Relaxed point defects in GaN (P63mc)

Each is one defect in a periodic cell, named by the atoms that it adds and removes. Nearby atoms may have rearranged, and its site needn't be the most stable one. Unless it was free, the lattice is the bulk crystal's, which may come from another functional.

Cr in place of one Ga atom (CrGa35N36, charge +3), loosely relaxed in r2SCAN:
72
Lattice="9.5494 0 0 4.7747 8.27 0 0 0 10.3669" pbc="T T T"
Ga 3.237 1.884 0.024
Ga 6.332 1.881 0.023
Ga 4.784 4.598 0.012
Ga 7.906 4.619 0.025
Ga 11.209 4.616 0.023
Ga 6.364 7.289 0.025
Ga 12.754 7.296 0.023
Ga 9.558 7.354 0.019
N 9.552 1.834 1.742
N 3.189 1.84 1.947
N 6.367 1.841 1.948
N 7.956 4.593 1.947
N 11.149 4.591 1.947
N 6.368 7.344 1.947
N 12.739 7.344 1.947
N 4.778 4.592 1.956
N 9.554 7.35 1.958
Ga 1.661 0.878 2.595
Ga 4.778 0.906 2.614
Ga 7.894 0.878 2.598
Ga 3.195 3.679 2.618
Ga 6.361 3.68 2.618
Ga 9.551 3.749 2.596
Ga 4.778 6.42 2.617
Ga 7.972 6.437 2.613
Ga 11.134 6.436 2.613
N 1.59 0.924 4.518
N 7.971 0.924 4.52
N 9.555 3.67 4.519
N 4.781 0.923 4.554
N 3.188 3.678 4.556
N 6.373 3.678 4.558
N 4.781 6.436 4.556
N 7.963 6.434 4.554
N 11.149 6.433 4.553
Ga 3.191 1.844 5.18
Ga 6.37 1.844 5.182
Ga 9.555 1.84 5.153
Ga 4.78 4.597 5.189
Ga 7.959 4.597 5.181
Ga 11.151 4.598 5.18
Ga 6.371 7.349 5.181
Ga 12.74 7.349 5.182
Ga 9.556 7.354 5.189
N 9.552 1.836 7.113
N 4.778 4.593 7.138
N 11.14 4.59 7.15
N 9.553 7.35 7.139
N 3.181 1.834 7.15
N 6.374 1.834 7.152
N 7.967 4.59 7.153
N 6.37 7.357 7.152
N 12.736 7.356 7.152
Ga 1.588 0.923 7.699
Ga 7.966 0.921 7.702
Ga 9.554 3.666 7.696
Ga 4.778 0.91 7.76
Ga 3.193 3.679 7.759
Ga 6.363 3.678 7.76
Ga 4.778 6.424 7.76
Ga 7.969 6.436 7.761
Ga 11.137 6.436 7.76
N 4.783 0.918 9.726
N 3.192 3.679 9.715
N 6.375 3.678 9.717
N 4.784 6.435 9.717
N 7.973 6.438 9.723
N 11.146 6.437 9.725
N 1.469 1.013 9.785
N 8.09 0.998 9.786
N 9.57 3.517 9.783
Cr 9.557 1.84 10.353

Cr in place of one Ga atom (CrGa35N36, charge +1, atomic moments summing to 1.8 μB), relaxed in r2SCAN:
72
Lattice="9.5494 0 0 4.7747 8.27 0 0 0 10.3669" pbc="T T T"
Ga 3.205 1.861 0.013
Ga 6.356 1.86 0.013
Ga 4.784 4.598 0.005
Ga 7.944 4.603 0.011
Ga 11.173 4.599 0.013
Ga 6.369 7.331 0.012
Ga 12.746 7.328 0.014
Ga 9.556 7.354 0.009
N 9.552 1.836 1.864
N 3.19 1.839 1.954
N 6.365 1.839 1.953
N 4.779 4.593 1.954
N 7.958 4.596 1.951
N 11.149 4.594 1.953
N 6.371 7.345 1.952
N 9.554 7.35 1.955
N 12.736 7.345 1.954
Ga 1.612 0.908 2.581
Ga 4.778 0.914 2.601
Ga 7.943 0.908 2.582
Ga 3.191 3.677 2.602
Ga 6.367 3.677 2.601
Ga 9.553 3.693 2.581
Ga 4.779 6.426 2.601
Ga 7.965 6.433 2.6
Ga 11.141 6.432 2.601
N 1.592 0.924 4.529
N 4.781 0.922 4.549
N 7.969 0.924 4.53
N 3.19 3.678 4.55
N 6.374 3.678 4.549
N 9.556 3.672 4.529
N 4.782 6.435 4.549
N 7.965 6.435 4.549
N 11.149 6.434 4.55
Ga 3.189 1.841 5.179
Ga 6.373 1.841 5.18
Ga 9.555 1.84 5.174
Ga 4.782 4.597 5.185
Ga 7.964 4.596 5.181
Ga 11.148 4.596 5.18
Ga 6.372 7.354 5.181
Ga 9.556 7.354 5.185
Ga 12.74 7.353 5.181
N 3.183 1.835 7.14
N 6.372 1.835 7.141
N 9.552 1.835 7.129
N 4.779 4.593 7.137
N 7.966 4.591 7.143
N 11.141 4.591 7.141
N 9.553 7.35 7.137
N 6.37 7.354 7.143
N 12.736 7.352 7.141
Ga 7.961 0.918 7.749
Ga 1.593 0.921 7.752
Ga 4.777 0.915 7.766
Ga 3.19 3.676 7.769
Ga 6.368 3.676 7.769
Ga 9.554 3.67 7.753
Ga 4.779 6.428 7.769
Ga 7.965 6.433 7.768
Ga 11.142 6.432 7.766
N 4.781 0.92 9.725
N 8.007 0.946 9.75
N 1.553 0.956 9.749
N 9.563 3.621 9.748
N 3.196 3.681 9.723
N 6.374 3.68 9.723
N 4.784 6.435 9.724
N 7.969 6.436 9.724
N 11.147 6.434 9.726
Cr 9.55 1.836 10.342

Cr in place of one Ga atom (CrGa35N36, charge -1, atomic moments summing to 3.3 μB), loosely relaxed in r2SCAN:
72
Lattice="9.5494 0 0 4.7747 8.27 0 0 0 10.3669" pbc="T T T"
Ga 3.177 1.823 0.001
Cr 9.555 1.829 0.02
Ga 7.958 4.603 0.001
Ga 11.123 4.593 0
Ga 6.375 7.347 0.004
N 6.388 1.837 1.942
N 9.558 7.353 1.95
N 12.745 7.363 1.943
N 3.203 1.834 1.957
N 4.778 4.593 1.951
N 7.964 4.599 1.96
N 11.151 4.607 1.957
N 6.378 7.347 1.962
N 9.602 1.86 2.06
Ga 1.612 0.917 2.61
Ga 4.794 0.921 2.58
Ga 7.997 0.936 2.583
Ga 3.184 3.672 2.587
Ga 6.375 3.675 2.58
Ga 9.563 3.685 2.608
Ga 4.782 6.435 2.581
Ga 7.967 6.433 2.59
Ga 11.155 6.442 2.58
N 4.785 0.92 4.536
N 7.968 0.922 4.547
N 3.189 3.677 4.543
N 6.37 3.68 4.535
N 4.783 6.431 4.535
N 7.968 6.435 4.543
N 11.149 6.437 4.536
N 1.615 0.912 4.567
N 9.557 3.694 4.566
Ga 3.196 1.838 5.19
Ga 6.374 1.842 5.171
Ga 9.567 1.845 5.176
Ga 4.779 4.595 5.182
Ga 7.961 4.599 5.186
Ga 11.149 4.602 5.19
Ga 6.374 7.348 5.187
Ga 9.558 7.354 5.183
Ga 12.742 7.352 5.172
N 3.184 1.834 7.137
N 6.354 1.842 7.114
N 9.551 1.836 7.125
N 4.767 4.588 7.133
N 7.945 4.595 7.129
N 11.14 4.592 7.138
N 6.363 7.337 7.129
N 9.549 7.348 7.135
N 12.733 7.336 7.116
Ga 7.949 0.913 7.748
Ga 1.588 0.907 7.791
Ga 4.774 0.918 7.78
Ga 3.175 3.669 7.783
Ga 6.362 3.673 7.774
Ga 9.537 3.674 7.791
Ga 4.773 6.427 7.775
Ga 7.955 6.428 7.786
Ga 11.143 6.429 7.782
N 1.651 0.857 9.718
N 4.782 0.924 9.728
N 7.912 0.895 9.651
N 3.177 3.671 9.733
N 6.359 3.683 9.725
N 9.522 3.751 9.715
N 4.779 6.424 9.725
N 7.964 6.435 9.729
N 11.149 6.435 9.729
Ga 6.388 1.838 10.345
Ga 12.744 7.372 10.345
Ga 4.767 4.592 10.364
Ga 9.554 7.352 10.359

Cr in place of one Ga atom (CrGa35N36, charge -2, atomic moments summing to 3.9 μB), loosely relaxed in r2SCAN:
72
Lattice="9.5494 0 0 4.7747 8.27 0 0 0 10.3669" pbc="T T T"
Cr 9.645 1.829 0.098
N 4.775 4.594 1.945
N 9.55 7.35 1.946
N 3.187 1.832 1.956
N 6.363 1.834 1.955
N 7.958 4.597 1.952
N 11.139 4.599 1.957
N 6.372 7.349 1.954
N 12.728 7.35 1.957
N 9.538 1.836 2.14
Ga 1.581 0.923 2.595
Ga 4.775 0.918 2.58
Ga 7.959 0.92 2.605
Ga 3.177 3.672 2.574
Ga 6.371 3.671 2.578
Ga 9.548 3.668 2.599
Ga 4.774 6.438 2.575
Ga 7.959 6.431 2.578
Ga 11.142 6.431 2.58
N 4.782 0.915 4.537
N 3.189 3.681 4.53
N 6.37 3.678 4.534
N 4.777 6.433 4.53
N 7.969 6.436 4.535
N 11.142 6.438 4.538
N 1.614 0.912 4.561
N 7.944 0.911 4.569
N 9.555 3.696 4.566
Ga 3.196 1.842 5.179
Ga 6.365 1.841 5.19
Ga 9.554 1.838 5.165
Ga 4.78 4.598 5.178
Ga 7.959 4.602 5.185
Ga 11.15 4.603 5.186
Ga 6.373 7.347 5.178
Ga 12.734 7.349 5.191
Ga 9.555 7.353 5.193
N 3.202 1.847 7.115
N 6.359 1.844 7.128
N 9.553 1.836 7.114
N 4.779 4.594 7.127
N 7.948 4.599 7.122
N 11.155 4.6 7.124
N 6.369 7.331 7.114
N 12.735 7.34 7.13
N 9.553 7.351 7.145
Ga 1.605 0.91 7.757
Ga 4.776 0.924 7.8
Ga 7.959 0.919 7.789
Ga 3.186 3.674 7.773
Ga 6.369 3.674 7.778
Ga 9.55 3.68 7.775
Ga 4.778 6.433 7.775
Ga 7.956 6.429 7.798
Ga 11.148 6.428 7.803
N 1.726 0.843 9.638
N 4.784 0.934 9.745
N 7.889 0.886 9.684
N 3.197 3.682 9.72
N 6.367 3.681 9.727
N 9.55 3.786 9.66
N 4.78 6.431 9.722
N 7.957 6.428 9.74
N 11.161 6.43 9.746
Ga 9.556 7.352 10.35
Ga 3.16 1.834 10.356
Ga 6.4 1.83 10.356
Ga 4.779 4.599 10.355
Ga 7.986 4.581 10.351
Ga 11.123 4.569 10.356
Ga 6.366 7.378 10.356
Ga 12.75 7.393 10.359

Cr in place of one Ga atom (CrGa35N36, atomic moments summing to 2.6 μB), loosely relaxed in r2SCAN:
72
Lattice="9.5494 0 0 4.7747 8.27 0 0 0 10.3669" pbc="T T T"
Ga 3.197 1.834 0.004
Ga 6.381 1.849 0.003
Ga 4.774 4.591 0
Ga 7.945 4.615 0.009
Ga 11.146 4.608 0.006
Ga 6.378 7.327 0.007
Ga 9.557 7.354 -0.001
Ga 12.749 7.353 0.003
N 9.556 1.848 1.914
N 3.189 1.835 1.955
N 6.371 1.839 1.953
N 4.774 4.591 1.953
N 7.953 4.601 1.958
N 11.145 4.6 1.956
N 6.369 7.344 1.958
N 9.554 7.351 1.952
N 12.738 7.352 1.954
Ga 1.594 0.915 2.58
Ga 4.781 0.917 2.59
Ga 7.966 0.924 2.58
Ga 3.183 3.674 2.592
Ga 6.367 3.677 2.593
Ga 9.547 3.681 2.58
Ga 4.777 6.428 2.592
Ga 7.963 6.435 2.596
Ga 11.146 6.436 2.593
N 1.595 0.922 4.539
N 4.782 0.921 4.544
N 7.97 0.924 4.54
N 3.188 3.676 4.545
N 6.37 3.678 4.545
N 9.555 3.676 4.538
N 4.78 6.431 4.544
N 7.966 6.435 4.546
N 11.149 6.435 4.545
Ga 3.189 1.839 5.181
Ga 6.374 1.84 5.181
Ga 9.558 1.843 5.19
Ga 4.779 4.595 5.185
Ga 7.963 4.596 5.18
Ga 11.145 4.596 5.181
Ga 6.372 7.351 5.178
Ga 9.557 7.354 5.184
Ga 12.741 7.354 5.18
N 3.186 1.831 7.136
N 6.372 1.834 7.136
N 9.558 1.838 7.149
N 4.773 4.588 7.136
N 7.956 4.593 7.132
N 11.141 4.593 7.137
N 6.367 7.341 7.129
N 9.553 7.349 7.135
N 12.737 7.35 7.134
Ga 1.604 0.901 7.774
Ga 4.78 0.915 7.774
Ga 7.962 0.915 7.772
Ga 3.181 3.67 7.775
Ga 6.367 3.674 7.774
Ga 9.546 3.687 7.781
Ga 4.777 6.425 7.774
Ga 7.961 6.43 7.776
Ga 11.144 6.432 7.774
N 1.629 0.864 9.728
N 4.791 0.923 9.727
N 7.977 0.923 9.735
N 3.181 3.672 9.728
N 6.368 3.681 9.726
N 9.527 3.731 9.741
N 4.781 6.425 9.726
N 7.971 6.438 9.723
N 11.153 6.441 9.727
Cr 9.585 1.856 10.32

Cr in place of one Ga atom (CrGa35N36, charge +2, atomic moments summing to 0.9 μB), relaxed in r2SCAN:
72
Lattice="9.5494 0 0 4.7747 8.27 0 0 0 10.3669" pbc="T T T"
Ga 3.22 1.874 0.022
Ga 6.344 1.873 0.018
Ga 4.786 4.6 0.009
Ga 7.926 4.612 0.016
Ga 11.192 4.606 0.022
Ga 6.368 7.312 0.017
Ga 12.753 7.311 0.018
Ga 9.562 7.357 0.013
N 9.551 1.836 1.801
N 7.957 4.597 1.946
N 6.371 7.344 1.946
N 3.188 1.84 1.954
N 6.366 1.842 1.951
N 4.777 4.592 1.955
N 11.149 4.592 1.954
N 12.739 7.344 1.951
N 9.556 7.351 1.955
Ga 1.63 0.891 2.586
Ga 4.776 0.911 2.608
Ga 7.914 0.89 2.593
Ga 3.192 3.677 2.612
Ga 6.364 3.68 2.609
Ga 9.548 3.718 2.585
Ga 4.78 6.423 2.608
Ga 7.971 6.436 2.604
Ga 11.138 6.432 2.608
N 1.59 0.923 4.523
N 7.97 0.924 4.525
N 9.554 3.671 4.523
N 7.964 6.434 4.549
N 4.782 0.922 4.552
N 3.189 3.677 4.554
N 6.373 3.678 4.553
N 4.782 6.435 4.552
N 11.149 6.434 4.552
Ga 3.189 1.842 5.179
Ga 6.371 1.843 5.182
Ga 9.556 1.84 5.163
Ga 4.78 4.596 5.187
Ga 7.962 4.597 5.181
Ga 11.149 4.596 5.18
Ga 12.741 7.35 5.183
Ga 6.372 7.351 5.181
Ga 9.556 7.353 5.186
N 3.179 1.832 7.145
N 6.374 1.834 7.15
N 9.548 1.834 7.12
N 4.777 4.592 7.137
N 7.965 4.591 7.146
N 11.138 4.589 7.145
N 9.553 7.35 7.137
N 6.37 7.355 7.146
N 12.736 7.355 7.15
Ga 1.586 0.92 7.728
Ga 7.964 0.919 7.73
Ga 9.551 3.666 7.728
Ga 4.775 0.911 7.762
Ga 3.189 3.676 7.763
Ga 6.365 3.678 7.764
Ga 4.779 6.424 7.764
Ga 7.967 6.435 7.761
Ga 11.138 6.431 7.763
N 4.782 0.921 9.725
N 3.196 3.681 9.72
N 6.377 3.682 9.719
N 4.788 6.436 9.72
N 7.974 6.439 9.722
N 11.149 6.434 9.726
N 1.512 1.004 9.759
N 8.045 0.97 9.791
N 9.583 3.56 9.755
Cr 9.552 1.837 10.351

Fe in place of one Ga atom (FeGa35N36, charge -1, atomic moments summing to 3.7 μB), loosely relaxed in r2SCAN:
72
Lattice="9.5494 0 0 4.7747 8.27 0 0 0 10.3669" pbc="T T T"
N 7.96 4.593 1.949
N 6.37 7.347 1.949
N 3.182 1.835 1.957
N 6.361 1.834 1.957
N 9.538 1.826 2.027
N 4.778 4.593 1.953
N 11.141 4.588 1.956
N 9.552 7.349 1.951
N 12.729 7.343 1.957
Ga 1.574 0.921 2.585
Ga 4.772 0.918 2.586
Ga 7.961 0.917 2.595
Ga 3.183 3.672 2.586
Ga 6.373 3.671 2.583
Ga 9.546 3.653 2.585
Ga 4.777 6.435 2.584
Ga 7.958 6.428 2.58
Ga 11.141 6.424 2.586
N 4.781 0.919 4.542
N 3.193 3.679 4.542
N 6.372 3.677 4.539
N 4.781 6.434 4.54
N 7.966 6.435 4.537
N 11.146 6.435 4.542
N 1.606 0.918 4.551
N 7.956 0.916 4.556
N 9.557 3.685 4.551
Ga 3.19 1.84 5.183
Ga 6.371 1.839 5.186
Ga 9.555 1.839 5.177
Ga 4.783 4.598 5.183
Ga 7.964 4.598 5.181
Ga 11.148 4.597 5.183
Ga 6.374 7.354 5.181
Ga 9.555 7.353 5.185
Ga 12.737 7.353 5.187
N 3.195 1.844 7.128
N 6.368 1.839 7.133
N 9.553 1.836 7.126
N 4.78 4.595 7.135
N 7.956 4.597 7.126
N 11.155 4.597 7.128
N 6.37 7.344 7.127
N 12.737 7.347 7.134
N 9.554 7.35 7.137
Ga 1.599 0.919 7.78
Ga 4.779 0.921 7.784
Ga 7.963 0.919 7.795
Ga 3.188 3.676 7.781
Ga 6.373 3.674 7.778
Ga 9.555 3.678 7.779
Ga 4.78 6.434 7.779
Ga 7.96 6.43 7.781
Ga 11.148 6.43 7.785
N 1.661 0.906 9.694
N 4.783 0.923 9.73
N 7.905 0.887 9.718
N 3.202 3.685 9.732
N 6.377 3.682 9.728
N 9.573 3.739 9.693
N 4.786 6.437 9.729
N 7.965 6.435 9.726
N 11.15 6.435 9.731
Ga 3.185 1.837 10.363
Ga 6.379 1.836 10.364
Fe 9.553 1.835 10.365
Ga 4.79 4.603 10.365
Ga 7.989 4.589 10.355
Ga 11.141 4.594 10.363
Ga 6.379 7.378 10.356
Ga 9.556 7.353 10.36
Ga 12.739 7.362 10.365

Fe in place of one Ga atom (FeGa35N36, charge +1, atomic moments summing to 3.8 μB), loosely relaxed in r2SCAN:
72
Lattice="9.5494 0 0 4.7747 8.27 0 0 0 10.3669" pbc="T T T"
Ga 3.197 1.852 0.016
Ga 6.369 1.869 0.008
Ga 4.775 4.593 0.006
Ga 7.943 4.613 0.012
Ga 11.159 4.597 0.016
Ga 6.376 7.323 0.013
Ga 12.76 7.334 0.008
Ga 9.557 7.353 0.009
N 6.381 1.841 1.948
N 9.586 1.856 1.912
N 12.746 7.358 1.949
N 3.197 1.837 1.953
N 4.777 4.592 1.954
N 7.96 4.6 1.954
N 11.151 4.602 1.954
N 6.375 7.345 1.954
N 9.557 7.352 1.954
Ga 1.617 0.908 2.593
Ga 4.787 0.916 2.597
Ga 7.962 0.918 2.589
Ga 3.189 3.675 2.603
Ga 6.371 3.681 2.599
Ga 9.555 3.698 2.592
Ga 4.784 6.428 2.598
Ga 7.968 6.435 2.602
Ga 11.147 6.439 2.597
N 1.599 0.919 4.538
N 4.784 0.922 4.546
N 7.972 0.925 4.536
N 6.372 3.68 4.546
N 9.556 3.681 4.538
N 4.782 6.433 4.546
N 7.966 6.436 4.549
N 11.151 6.436 4.546
N 3.187 3.676 4.552
Ga 3.189 1.838 5.183
Ga 6.372 1.844 5.177
Ga 9.563 1.845 5.17
Ga 4.779 4.595 5.184
Ga 7.963 4.598 5.182
Ga 11.145 4.597 5.184
Ga 6.373 7.351 5.181
Ga 9.557 7.354 5.184
Ga 12.742 7.351 5.177
N 3.177 1.83 7.145
N 6.365 1.836 7.135
N 9.549 1.834 7.124
N 4.769 4.588 7.136
N 7.954 4.591 7.138
N 11.133 4.589 7.146
N 6.364 7.345 7.137
N 9.55 7.349 7.136
N 12.733 7.347 7.135
Ga 7.958 0.917 7.733
Ga 1.582 0.909 7.756
Ga 4.774 0.913 7.765
Ga 3.18 3.671 7.771
Ga 6.362 3.677 7.767
Ga 9.539 3.668 7.758
Ga 4.776 6.423 7.767
Ga 7.96 6.431 7.767
Ga 11.138 6.431 7.765
N 1.563 0.909 9.745
N 4.788 0.92 9.726
N 8.004 0.943 9.709
N 3.181 3.673 9.725
N 6.368 3.685 9.723
N 9.53 3.653 9.743
N 4.785 6.427 9.723
N 7.972 6.438 9.722
N 11.15 6.439 9.725
Fe 9.555 1.837 10.357

Fe in place of one Ga atom (FeGa35N36, charge +3, atomic moments summing to 1.9 μB), relaxed in r2SCAN:
72
Lattice="9.5494 0 0 4.7747 8.27 0 0 0 10.3669" pbc="T T T"
Ga 3.235 1.889 0.028
Ga 6.336 1.885 0.025
Ga 4.787 4.6 0.013
Ga 7.91 4.613 0.024
Ga 11.21 4.61 0.024
Ga 6.36 7.295 0.028
Ga 12.757 7.299 0.026
Ga 9.556 7.353 0.018
N 9.557 1.83 1.767
N 6.366 1.843 1.949
N 7.956 4.593 1.947
N 11.152 4.592 1.946
N 12.739 7.342 1.95
N 3.192 1.841 1.95
N 4.779 4.593 1.956
N 6.369 7.343 1.95
N 9.554 7.35 1.958
Ga 1.656 0.881 2.592
Ga 4.779 0.906 2.614
Ga 7.9 0.881 2.592
Ga 3.195 3.679 2.618
Ga 6.362 3.68 2.617
Ga 9.552 3.741 2.589
Ga 4.779 6.421 2.617
Ga 7.972 6.434 2.612
Ga 11.134 6.434 2.612
N 1.591 0.924 4.519
N 7.971 0.924 4.518
N 9.555 3.669 4.518
N 4.78 0.922 4.554
N 3.189 3.677 4.557
N 6.373 3.678 4.557
N 4.782 6.436 4.558
N 7.963 6.434 4.554
N 11.149 6.434 4.554
Ga 3.191 1.843 5.18
Ga 6.37 1.844 5.18
Ga 9.555 1.839 5.152
Ga 4.781 4.597 5.188
Ga 7.96 4.597 5.18
Ga 11.151 4.596 5.179
Ga 6.371 7.349 5.182
Ga 12.74 7.348 5.181
Ga 9.555 7.353 5.188
N 9.55 1.835 7.107
N 4.778 4.593 7.137
N 11.139 4.589 7.149
N 9.552 7.35 7.137
N 3.178 1.834 7.151
N 6.374 1.834 7.151
N 7.967 4.59 7.153
N 6.368 7.359 7.155
N 12.736 7.356 7.151
Ga 1.583 0.928 7.708
Ga 7.969 0.923 7.709
Ga 9.554 3.661 7.705
Ga 4.777 0.91 7.756
Ga 3.193 3.679 7.759
Ga 6.363 3.679 7.76
Ga 4.777 6.423 7.761
Ga 7.969 6.436 7.761
Ga 11.136 6.435 7.756
N 4.782 0.917 9.722
N 3.197 3.681 9.715
N 6.373 3.679 9.715
N 4.783 6.436 9.718
N 7.971 6.438 9.722
N 11.145 6.436 9.722
N 1.479 1.01 9.784
N 8.073 0.989 9.779
N 9.569 3.531 9.769
Fe 9.551 1.839 10.357

Fe in place of one Ga atom (FeGa35N36, charge -3), relaxed in r2SCAN:
72
Lattice="9.5494 0 0 4.7747 8.27 0 0 0 10.3669" pbc="T T T"
N 3.183 1.825 1.948
N 6.365 1.826 1.945
N 9.553 1.809 1.916
N 4.771 4.58 1.946
N 7.955 4.591 1.949
N 11.138 4.591 1.949
N 9.549 7.345 1.941
N 12.73 7.335 1.949
N 6.363 7.331 1.952
Ga 9.546 3.622 2.546
Ga 1.562 0.914 2.556
Ga 4.774 0.913 2.578
Ga 7.987 0.918 2.553
Ga 3.175 3.66 2.579
Ga 6.367 3.659 2.58
Ga 4.77 6.421 2.585
Ga 7.957 6.425 2.581
Ga 11.139 6.424 2.581
N 1.597 0.91 4.528
N 4.775 0.913 4.537
N 7.953 0.911 4.526
N 3.182 3.668 4.535
N 6.362 3.667 4.533
N 9.549 3.67 4.524
N 4.772 6.422 4.538
N 7.958 6.431 4.532
N 11.139 6.431 4.535
Ga 3.18 1.829 5.18
Ga 6.372 1.829 5.183
Ga 9.55 1.827 5.16
Ga 4.774 4.587 5.181
Ga 7.959 4.589 5.162
Ga 11.137 4.591 5.165
Ga 6.365 7.35 5.178
Ga 9.55 7.347 5.183
Ga 12.733 7.353 5.18
N 3.181 1.826 7.131
N 6.371 1.828 7.135
N 9.552 1.832 7.105
N 4.771 4.586 7.13
N 7.943 4.595 7.109
N 11.147 4.595 7.115
N 6.362 7.345 7.125
N 9.55 7.345 7.134
N 12.736 7.35 7.13
Ga 9.543 3.681 7.741
Ga 1.579 0.91 7.812
Ga 4.775 0.914 7.785
Ga 7.976 0.918 7.812
Ga 3.177 3.663 7.768
Ga 6.366 3.666 7.769
Ga 4.773 6.426 7.775
Ga 7.951 6.427 7.781
Ga 11.146 6.429 7.779
N 9.531 3.86 9.641
N 1.576 0.886 9.74
N 4.781 0.928 9.733
N 8.016 0.924 9.747
N 3.181 3.666 9.718
N 6.36 3.67 9.72
N 4.772 6.413 9.725
N 7.945 6.449 9.724
N 11.162 6.45 9.728
Fe 9.595 2.073 10.261
Ga 9.55 7.348 10.349
Ga 3.143 1.815 10.356
Ga 6.42 1.822 10.355
Ga 4.77 4.581 10.358
Ga 7.943 4.607 10.363
Ga 11.146 4.605 10.36
Ga 6.35 7.368 10.363
Ga 12.759 7.388 10.361

Fe in place of one Ga atom (FeGa35N36, charge -2, atomic moments summing to 3 μB), loosely relaxed in r2SCAN:
72
Lattice="9.5494 0 0 4.7747 8.27 0 0 0 10.3669" pbc="T T T"
Fe 9.563 1.831 0.009
N 7.961 4.594 1.947
N 9.552 7.35 1.949
N 6.369 7.351 1.947
N 3.181 1.836 1.955
N 6.362 1.836 1.956
N 9.537 1.826 2.033
N 4.778 4.593 1.951
N 11.14 4.589 1.956
N 12.731 7.345 1.956
Ga 1.576 0.921 2.588
Ga 4.772 0.918 2.586
Ga 7.958 0.916 2.601
Ga 3.183 3.673 2.585
Ga 6.372 3.673 2.584
Ga 9.546 3.656 2.589
Ga 4.777 6.433 2.583
Ga 7.958 6.429 2.578
Ga 11.142 6.426 2.585
N 4.78 0.92 4.541
N 3.189 3.678 4.539
N 6.371 3.677 4.54
N 4.779 6.434 4.538
N 7.964 6.434 4.534
N 11.145 6.434 4.54
N 1.602 0.918 4.552
N 7.956 0.916 4.56
N 9.555 3.683 4.554
Ga 3.189 1.84 5.182
Ga 6.37 1.839 5.188
Ga 9.554 1.84 5.184
Ga 4.781 4.597 5.181
Ga 7.964 4.598 5.182
Ga 11.146 4.597 5.184
Ga 6.373 7.352 5.18
Ga 9.554 7.352 5.182
Ga 12.737 7.351 5.188
N 3.197 1.844 7.127
N 6.37 1.84 7.134
N 9.554 1.836 7.133
N 4.782 4.595 7.133
N 7.958 4.597 7.127
N 11.155 4.598 7.129
N 6.371 7.345 7.125
N 12.739 7.35 7.135
N 9.555 7.352 7.134
Ga 1.602 0.917 7.779
Ga 4.78 0.921 7.782
Ga 7.963 0.919 7.801
Ga 3.19 3.676 7.778
Ga 6.374 3.675 7.777
Ga 9.556 3.678 7.78
Ga 4.781 6.434 7.776
Ga 7.961 6.431 7.779
Ga 11.148 6.431 7.783
N 1.665 0.905 9.693
N 4.783 0.922 9.729
N 7.905 0.889 9.724
N 3.198 3.683 9.729
N 6.377 3.682 9.727
N 9.573 3.735 9.694
N 4.786 6.436 9.726
N 7.965 6.434 9.724
N 11.149 6.435 9.728
Ga 3.189 1.837 10.363
Ga 6.377 1.838 10.365
Ga 4.788 4.601 10.364
Ga 7.989 4.589 10.354
Ga 11.141 4.595 10.363
Ga 6.379 7.376 10.354
Ga 9.556 7.352 10.359
Ga 12.739 7.36 10.364

Fe in place of one Ga atom (FeGa35N36, atomic moments summing to 4.6 μB), relaxed in r2SCAN:
72
Lattice="9.5494 0 0 4.7747 8.27 0 0 0 10.3669" pbc="T T T"
Ga 3.195 1.845 0.002
Ga 6.368 1.845 0.002
Fe 9.554 1.838 0
Ga 4.783 4.598 0
Ga 11.154 4.598 0.001
Ga 12.74 7.347 0.002
Ga 6.375 7.351 0
Ga 9.556 7.354 -0.001
N 3.188 1.837 1.953
N 6.368 1.837 1.953
N 9.55 1.835 1.963
N 4.779 4.593 1.952
N 7.962 4.594 1.951
N 11.146 4.594 1.952
N 6.37 7.35 1.952
N 9.553 7.35 1.952
N 12.736 7.349 1.954
Ga 1.598 0.916 2.591
Ga 4.778 0.916 2.59
Ga 7.955 0.915 2.594
Ga 3.187 3.675 2.591
Ga 6.371 3.675 2.59
Ga 9.553 3.678 2.59
Ga 4.779 6.431 2.591
Ga 7.962 6.431 2.59
Ga 11.144 6.431 2.591
N 1.598 0.921 4.545
N 4.781 0.921 4.543
N 7.964 0.921 4.547
N 3.191 3.678 4.543
N 6.373 3.678 4.543
N 9.556 3.678 4.544
N 4.782 6.435 4.544
N 7.965 6.435 4.543
N 11.148 6.435 4.543
Ga 3.19 1.841 5.182
Ga 6.371 1.842 5.182
Ga 9.556 1.841 5.183
Ga 4.782 4.597 5.183
Ga 7.964 4.597 5.182
Ga 11.148 4.597 5.182
Ga 6.373 7.353 5.183
Ga 9.556 7.354 5.182
Ga 12.739 7.352 5.183
N 3.188 1.838 7.134
N 6.369 1.837 7.135
N 9.552 1.835 7.135
N 4.779 4.593 7.135
N 7.961 4.593 7.134
N 11.147 4.593 7.134
N 6.37 7.349 7.135
N 9.553 7.349 7.134
N 12.736 7.348 7.135
Ga 1.597 0.918 7.771
Ga 4.778 0.917 7.773
Ga 7.959 0.916 7.771
Ga 3.188 3.675 7.773
Ga 6.37 3.675 7.773
Ga 9.554 3.675 7.77
Ga 4.779 6.43 7.774
Ga 7.962 6.431 7.774
Ga 11.144 6.431 7.773
N 1.616 0.918 9.722
N 4.781 0.92 9.725
N 7.945 0.91 9.724
N 3.193 3.68 9.725
N 6.374 3.68 9.726
N 9.562 3.693 9.722
N 4.783 6.435 9.727
N 7.967 6.436 9.725
N 11.147 6.435 9.726
Ga 7.964 4.599 10.366
